Relaxed surfaces of K2GeAs2 (Ibam)

Miller indices refer to the conventional cell with roughly a = 7.0 Å, b = 13.3 Å, c = 6.5 Å. A slab's termination, or an adsorbate's site, needn't be the most stable one. Unless it was free, the lattice is the bulk crystal's, which may come from another functional.

A (001) slab (16 As, 8 Ge and 16 K atoms), relaxed in r2SCAN+rVV10:
40
Lattice="6.8429 0 0 0 13.0303 0 0 0 28.4701" pbc="T T F"
Ge 0 0 7.291
As 1.189 1.345 8.923
K 4.474 2.052 8.941
K 2.369 10.978 8.941
As 5.654 11.685 8.923
K 0.952 4.715 9.284
K 5.891 8.316 9.284
As 4.237 5.494 9.388
As 2.606 7.536 9.388
Ge 0 0 10.578
Ge 3.421 6.515 11.405
As 5.634 1.385 12.2
K 2.285 1.896 12.235
K 4.558 11.135 12.235
As 1.209 11.645 12.2
K 5.733 4.655 12.91
K 1.11 8.375 12.91
As 2.227 5.121 13
As 4.616 7.91 13
Ge 0 0 13.838
Ge 3.421 6.515 14.632
As 1.194 1.395 15.47
As 5.648 11.636 15.47
K 4.531 1.86 15.56
K 2.311 11.17 15.56
K 1.137 4.619 16.235
K 5.706 8.411 16.235
As 4.63 5.13 16.27
As 2.212 7.901 16.27
Ge 0 0 17.065
Ge 3.421 6.515 17.892
As 6.027 1.021 19.082
As 0.816 12.009 19.082
K 2.469 1.801 19.186
K 4.373 11.23 19.186
K 5.79 4.463 19.529
As 2.232 5.17 19.547
As 4.611 7.86 19.547
K 1.053 8.568 19.529
Ge 3.421 6.515 21.18

A (001) slab (16 As, 8 Ge and 16 K atoms), relaxed in r2SCAN+rVV10 with the first 20 atoms held:
40
Lattice="6.8429 0 0 0 13.0303 0 0 0 26.8563" pbc="T T F"
As 1.198 1.376 11.008
K 4.528 1.854 11.008
K 1.107 4.662 11.008
As 4.619 5.139 11.008
As 2.223 7.891 11.008
K 5.736 8.369 11.008
K 2.315 11.177 11.008
As 5.645 11.654 11.008
Ge 0 0 12.621
Ge 3.421 6.515 12.621
As 5.645 1.376 14.235
K 2.315 1.854 14.235
K 5.736 4.662 14.235
As 2.223 5.139 14.235
As 4.619 7.891 14.235
K 1.107 8.369 14.235
K 4.528 11.177 14.235
As 1.198 11.654 14.235
Ge 0 0 15.849
Ge 3.421 6.515 15.849
As 6.023 1.023 7.388
K 2.482 1.877 7.418
K 5.904 4.639 7.418
As 2.602 5.492 7.388
As 4.241 7.538 7.388
K 0.939 8.392 7.418
K 4.36 11.154 7.418
As 0.82 12.007 7.388
Ge 0 0 9.4
Ge 3.421 6.515 9.4
As 1.215 1.303 17.521
As 4.637 5.212 17.521
As 2.206 7.818 17.521
As 5.628 11.727 17.521
K 4.49 1.926 17.578
K 1.068 4.589 17.578
K 5.775 8.441 17.578
K 2.353 11.104 17.578
Ge 0 0 19.166
Ge 3.421 6.515 19.166

A (001) slab (24 As, 12 Ge and 24 K atoms), relaxed in r2SCAN+rVV10 with the first 20 atoms held:
60
Lattice="6.8429 0 0 0 13.0303 0 0 0 33.3114" pbc="T T F"
As 5.645 1.376 14.235
K 2.315 1.854 14.235
K 5.736 4.662 14.235
As 2.223 5.139 14.235
As 4.619 7.891 14.235
K 1.107 8.369 14.235
K 4.528 11.177 14.235
As 1.198 11.654 14.235
Ge 0 0 15.849
Ge 3.421 6.515 15.849
As 1.198 1.376 17.463
K 4.528 1.854 17.463
K 1.107 4.662 17.463
As 4.619 5.139 17.463
As 2.223 7.891 17.463
K 5.736 8.369 17.463
K 2.315 11.177 17.463
As 5.645 11.654 17.463
Ge 0 0 19.076
Ge 3.421 6.515 19.076
As 6.026 1.027 7.345
As 2.605 5.488 7.345
As 4.238 7.542 7.345
As 0.816 12.004 7.345
K 2.487 1.871 7.37
K 5.908 4.644 7.37
K 0.935 8.387 7.37
K 4.356 11.159 7.37
Ge 0 0 9.359
Ge 3.421 6.515 9.359
K 4.57 1.862 10.936
K 1.148 4.653 10.936
K 5.695 8.377 10.936
K 2.273 11.169 10.936
As 1.227 1.365 10.954
As 4.648 5.15 10.954
As 2.194 7.88 10.954
As 5.616 11.665 10.954
Ge 0 0 12.594
Ge 3.421 6.515 12.594
As 5.628 1.366 20.72
K 2.286 1.859 20.737
K 5.708 4.656 20.737
As 2.207 5.149 20.72
As 4.636 7.881 20.72
K 1.135 8.374 20.737
K 4.557 11.171 20.737
As 1.214 11.664 20.72
Ge 0 0 22.35
Ge 3.421 6.515 22.35
As 1.209 1.308 24.022
As 4.63 5.207 24.022
As 2.213 7.823 24.022
As 5.634 11.722 24.022
K 4.484 1.921 24.06
K 1.063 4.594 24.06
K 5.78 8.437 24.06
K 2.359 11.109 24.06
Ge 0 0 25.666
Ge 3.421 6.515 25.666
